Relaxed structures from a DFT study of these cases:
- the reaction O-H* + hexyne → O-(hexyne·H)* (hexyne = 3-hexyne) on Cu2O(100) with 5.6 bridging OH per nm² (a model of copper's native oxide)
- 3-hexyne adsorbed on Cu2O(100) with 5.6 bridging OH per nm² (a model of copper's native oxide)

They can include metastable forms and reference structures, such as a clean host or a free molecule. Learned potentials proposed many of the starting structures, and made any amorphous part.

A slab (C6Cu64H26O40), relaxed in r2SCAN+rVV10 with the first 56 atoms held:
136
Lattice="11.9648 0 0 0 11.9648 0 0 0 32.5" pbc="T T F"
H 2.984 0.804 6.008
H 8.967 0.816 6.012
H 5.975 3.802 6.002
H 11.955 3.81 6.005
H 2.991 6.791 6.003
H 8.97 6.787 6
H 5.982 9.79 6.003
H 11.963 9.783 6.015
O 5.976 2.989 6.521
O 11.957 2.994 6.521
O 2.989 5.976 6.522
O 8.971 5.975 6.521
O 5.98 8.975 6.521
O 11.962 8.967 6.53
O 2.984 11.954 6.526
O 8.966 11.963 6.525
Cu 1.565 0.014 7.71
Cu 4.402 0.014 7.711
Cu 7.549 0.019 7.711
Cu 10.384 0.017 7.71
Cu 1.411 3.013 7.706
Cu 4.558 3.011 7.706
Cu 7.394 3.013 7.707
Cu 10.54 3.014 7.707
Cu 1.57 6.001 7.707
Cu 4.406 5.999 7.708
Cu 7.552 5.999 7.706
Cu 10.388 6.001 7.708
Cu 1.416 8.988 7.714
Cu 4.563 8.997 7.707
Cu 7.397 8.995 7.708
Cu 10.542 8.988 7.713
O 5.975 0.001 8.656
O 2.984 2.989 8.651
O 8.967 2.991 8.653
O 5.98 5.982 8.652
O 11.962 5.983 8.652
O 2.992 8.972 8.655
O 8.968 8.971 8.656
O 11.957 11.963 8.655
Cu 2.983 1.487 9.713
Cu 5.978 1.505 9.71
Cu 8.969 1.488 9.714
Cu 11.959 1.503 9.708
Cu 2.985 4.491 9.708
Cu 5.98 4.481 9.716
Cu 8.97 4.493 9.71
Cu 11.96 4.482 9.714
Cu 2.989 7.469 9.715
Cu 5.978 7.486 9.708
Cu 8.969 7.469 9.718
Cu 11.961 7.485 9.71
Cu 2.986 10.476 9.71
Cu 5.977 10.463 9.717
Cu 8.969 10.476 9.71
Cu 11.958 10.46 9.715
O 6.004 2.991 10.793
O 11.953 2.99 10.788
O 2.982 5.977 10.791
O 8.981 5.978 10.792
O 0.008 8.97 10.791
O 5.979 8.97 10.79
O 2.973 11.962 10.79
O 8.958 11.962 10.789
Cu 1.483 0.011 11.868
Cu 4.47 0 11.857
Cu 10.443 0.001 11.869
Cu 1.487 2.991 11.852
Cu 4.506 2.992 11.858
Cu 7.491 2.989 11.876
Cu 10.478 2.986 11.884
Cu 1.498 5.973 11.879
Cu 4.482 5.97 11.859
Cu 7.496 5.97 11.872
Cu 10.47 5.972 11.867
Cu 1.509 8.965 11.853
Cu 4.486 8.964 11.863
Cu 7.473 8.954 11.862
Cu 10.485 8.969 11.87
Cu 7.465 11.962 11.858
O 5.969 0.007 12.923
O 11.942 0.025 12.925
O 2.996 2.997 12.903
O 5.989 5.96 12.919
O 11.96 5.963 12.942
O 8.977 8.949 12.922
O 2.994 8.96 12.934
O 8.986 2.989 12.953
Cu 0.145 10.397 13.824
Cu 8.874 10.532 13.847
Cu 3.034 1.431 13.857
Cu 8.928 1.415 13.896
Cu 0.045 1.592 13.879
Cu 5.995 1.578 13.875
Cu 0.05 4.397 13.895
Cu 6.006 4.397 13.881
Cu 3.029 4.556 13.871
Cu 9.011 4.566 13.892
Cu 3.022 7.384 13.88
Cu 9.028 7.385 13.881
Cu 0.1 7.53 13.89
Cu 5.951 7.534 13.861
Cu 5.948 10.386 13.853
Cu 3.015 10.548 13.864
O 3.041 0.015 15.043
O 0.349 8.98 14.987
O 5.868 8.96 15.031
O 8.765 11.943 15.033
O 0.07 2.989 15.094
O 5.985 2.987 15.076
O 3.015 5.962 15.065
O 9.039 5.981 15.088
H 3.878 0.006 15.524
H 9.888 5.96 15.548
H 0.916 2.993 15.559
H 6.808 2.98 15.58
H 3.833 5.965 15.577
H 6.646 8.974 15.601
H 11.674 9.091 15.707
H 9.49 11.852 15.672
H 0.585 0.001 16.082
H 8.879 8.725 16.27
H 7.475 10.702 16.942
C 11.11 10.863 17.133
C 0.324 11.716 17.119
C 9.022 9.21 17.248
C 10.173 10.098 17.173
H 1.815 10.154 17.249
H 0.081 0.701 17.609
C 7.739 9.934 17.672
H 6.913 9.226 17.764
C 1.53 11.056 17.791
H 2.377 11.742 17.783
H 9.244 8.4 17.95
H 7.876 10.419 18.638
H 1.301 10.788 18.823

A slab (Cu64H16O40), relaxed in r2SCAN+rVV10 with the first 56 atoms held:
120
Lattice="11.9648 0 0 0 11.9648 0 0 0 32.5" pbc="T T F"
H 2.984 0.804 6.008
H 8.967 0.816 6.012
H 5.975 3.802 6.002
H 11.955 3.81 6.005
H 2.991 6.791 6.003
H 8.97 6.787 6
H 5.982 9.79 6.003
H 11.963 9.783 6.015
O 5.976 2.989 6.521
O 11.957 2.994 6.521
O 2.989 5.976 6.522
O 8.971 5.975 6.521
O 5.98 8.975 6.521
O 11.962 8.967 6.53
O 2.984 11.954 6.526
O 8.966 11.963 6.525
Cu 1.565 0.014 7.71
Cu 4.402 0.014 7.711
Cu 7.549 0.019 7.711
Cu 10.384 0.017 7.71
Cu 1.411 3.013 7.706
Cu 4.558 3.011 7.706
Cu 7.394 3.013 7.707
Cu 10.54 3.014 7.707
Cu 1.57 6.001 7.707
Cu 4.406 5.999 7.708
Cu 7.552 5.999 7.706
Cu 10.388 6.001 7.708
Cu 1.416 8.988 7.714
Cu 4.563 8.997 7.707
Cu 7.397 8.995 7.708
Cu 10.542 8.988 7.713
O 5.975 0.001 8.656
O 2.984 2.989 8.651
O 8.967 2.991 8.653
O 5.98 5.982 8.652
O 11.962 5.983 8.652
O 2.992 8.972 8.655
O 8.968 8.971 8.656
O 11.957 11.963 8.655
Cu 2.983 1.487 9.713
Cu 5.978 1.505 9.71
Cu 8.969 1.488 9.714
Cu 11.959 1.503 9.708
Cu 2.985 4.491 9.708
Cu 5.98 4.481 9.716
Cu 8.97 4.493 9.71
Cu 11.96 4.482 9.714
Cu 2.989 7.469 9.715
Cu 5.978 7.486 9.708
Cu 8.969 7.469 9.718
Cu 11.961 7.485 9.71
Cu 2.986 10.476 9.71
Cu 5.977 10.463 9.717
Cu 8.969 10.476 9.71
Cu 11.958 10.46 9.715
O 5.978 2.991 10.79
O 11.962 2.989 10.788
O 2.991 5.977 10.788
O 8.972 5.978 10.793
O 5.972 8.97 10.791
O 11.956 8.97 10.793
O 2.989 11.962 10.789
O 8.972 11.962 10.791
Cu 1.49 2.985 11.862
Cu 4.491 2.986 11.867
Cu 7.471 2.987 11.861
Cu 10.473 2.986 11.866
Cu 1.503 5.977 11.865
Cu 4.481 5.977 11.866
Cu 7.484 5.976 11.871
Cu 10.469 5.974 11.86
Cu 1.483 8.968 11.868
Cu 4.48 8.967 11.868
Cu 7.46 8.968 11.87
Cu 10.462 8.967 11.866
Cu 1.501 11.958 11.867
Cu 4.48 11.959 11.866
Cu 7.484 11.959 11.869
Cu 10.467 11.963 11.86
O 0 -0.001 12.927
O 2.991 2.984 12.926
O 8.97 2.985 12.923
O 0.003 5.971 12.926
O 5.983 5.977 12.928
O 2.981 8.968 12.93
O 8.961 8.967 12.934
O 5.983 11.957 12.927
Cu 2.998 1.416 13.878
Cu 8.977 1.408 13.865
Cu 0.009 1.571 13.874
Cu 5.999 1.565 13.874
Cu 0.006 4.399 13.873
Cu 5.994 4.404 13.875
Cu 3.003 4.553 13.878
Cu 8.985 4.561 13.865
Cu 2.985 7.396 13.877
Cu 9.008 7.395 13.884
Cu 5.975 7.549 13.874
Cu 11.956 7.543 13.873
Cu 5.972 10.385 13.874
Cu 11.953 10.391 13.873
Cu 2.988 10.539 13.878
Cu 9.005 10.539 13.883
O 0.038 8.967 15.048
O 5.972 2.984 15.058
O 11.927 2.985 15.064
O 2.938 5.972 15.053
O 8.986 5.972 15.064
O 5.936 8.967 15.058
O 2.936 11.962 15.054
O 8.978 11.963 15.064
H 9.8 0.033 15.568
H 0.765 2.987 15.6
H 6.781 2.986 15.584
H 9.809 5.939 15.568
H 3.719 5.986 15.619
H 6.74 8.969 15.592
H 11.212 8.967 15.601
H 3.718 11.952 15.619
